Relaxed point defects in Cu7CoAl6 (R-3m)

Each is one defect in a periodic cell, named by the atoms that it adds and removes. Nearby atoms may have rearranged, and its site needn't be the most stable one. Unless it was free, the lattice is the bulk crystal's, which may come from another functional.

One Cu vacancy (Al42Co7Cu48, net moment 0.2 μB), relaxed in r2SCAN:
97
Lattice="10.2904 -3.5647 0 -8.2323 -7.1294 0 6.1742 5.9411 -11.8274" pbc="T T T"
Cu -2.053 -1.194 -11.779
Cu 4.094 2.366 -11.815
Cu 8.24 -2.351 -10.955
Cu 10.284 1.183 -10.955
Cu 14.4 1.189 -10.991
Cu 0.01 -2.376 -10.927
Cu 4.129 -2.379 -10.913
Cu 2.047 1.177 -10.912
Cu 6.187 1.203 -10.943
Al 2.062 -3.566 -10.211
Al 6.196 -3.575 -10.211
Al -0.013 -0.007 -10.183
Al 4.122 0.003 -10.217
Al 8.23 0.006 -10.193
Al 12.355 0.007 -10.233
Al 6.158 3.581 -10.206
Cu 10.301 -1.178 -9.367
Cu 8.224 2.385 -9.364
Cu 8.236 -4.757 -9.258
Cu 4.115 -4.749 -9.345
Cu 2.073 -1.193 -9.332
Cu 6.17 -1.187 -9.35
Cu 4.095 2.363 -9.328
Al 6.171 -5.945 -8.405
Al 0.008 -2.381 -8.383
Al 4.135 -2.383 -8.373
Al 8.239 -2.368 -8.396
Al 2.038 1.174 -8.369
Al 6.174 1.202 -8.386
Al 10.287 1.191 -8.397
Cu 2.061 -3.562 -7.594
Cu 6.214 -3.582 -7.584
Cu -2.062 -3.531 -7.578
Cu -0.034 -0.025 -7.565
Cu 4.117 0.002 -7.601
Cu 8.232 -0.004 -7.583
Cu 12.355 0.002 -7.606
Al -0.005 -4.753 -6.715
Al 4.123 -4.749 -6.715
Al 2.065 -1.19 -6.701
Al 6.172 -1.186 -6.705
Al 10.295 -1.193 -6.716
Al 4.112 2.371 -6.702
Al 8.232 -4.755 -6.506
Co 6.144 -5.961 -5.943
Co 2.059 -5.942 -5.922
Co 0.032 -2.397 -5.934
Co 4.14 -2.383 -5.907
Co 8.235 -2.338 -5.938
Co 2.039 1.172 -5.898
Co 6.17 1.21 -5.913
Al 4.11 -7.141 -5.126
Al 2.076 -3.565 -5.12
Al 6.223 -3.591 -5.103
Al -2.058 -3.512 -5.099
Al -0.047 -0.027 -5.091
Al 4.117 -0.001 -5.11
Al 8.226 0.016 -5.113
Cu 4.144 -4.777 -4.231
Cu -4.109 -4.731 -4.213
Cu 0.006 -4.712 -4.228
Cu 2.032 -1.19 -4.216
Cu 6.189 -1.213 -4.215
Cu 10.26 -1.199 -4.229
Al 6.307 -5.866 -3.509
Al 8.232 -2.524 -3.498
Al -0.131 -2.299 -3.495
Al -2.046 -5.956 -3.448
Al 2.057 -5.94 -3.441
Al 4.098 -2.381 -3.446
Al 2.062 1.202 -3.433
Cu 0.022 -7.21 -2.526
Cu 4.182 -7.069 -2.542
Cu -2.06 -3.586 -2.489
Cu 6.158 -3.556 -2.497
Cu 1.978 -3.542 -2.535
Cu 0.012 0.008 -2.47
Cu 4.12 -0.003 -2.486
Al 8.228 -4.753 -1.687
Al 2.101 -8.298 -1.632
Al -4.142 -4.753 -1.603
Al -0.003 -4.791 -1.627
Al 4.079 -4.732 -1.636
Al 2.063 -1.212 -1.609
Al 6.191 -1.179 -1.604
Cu -6.189 -5.982 -0.873
Cu -2.08 -5.921 -0.904
Cu 2.056 -5.943 -0.864
Cu 6.17 -5.916 -0.931
Cu -0.029 -2.388 -0.907
Cu 4.142 -2.376 -0.897
Cu 8.263 -2.387 -0.914
Cu -4.105 -7.136 0.001
Cu -0.017 -7.124 -0.027
Cu 4.133 -7.14 -0.043
Cu 6.177 -3.552 0
Cu 2.061 -3.55 -0.037
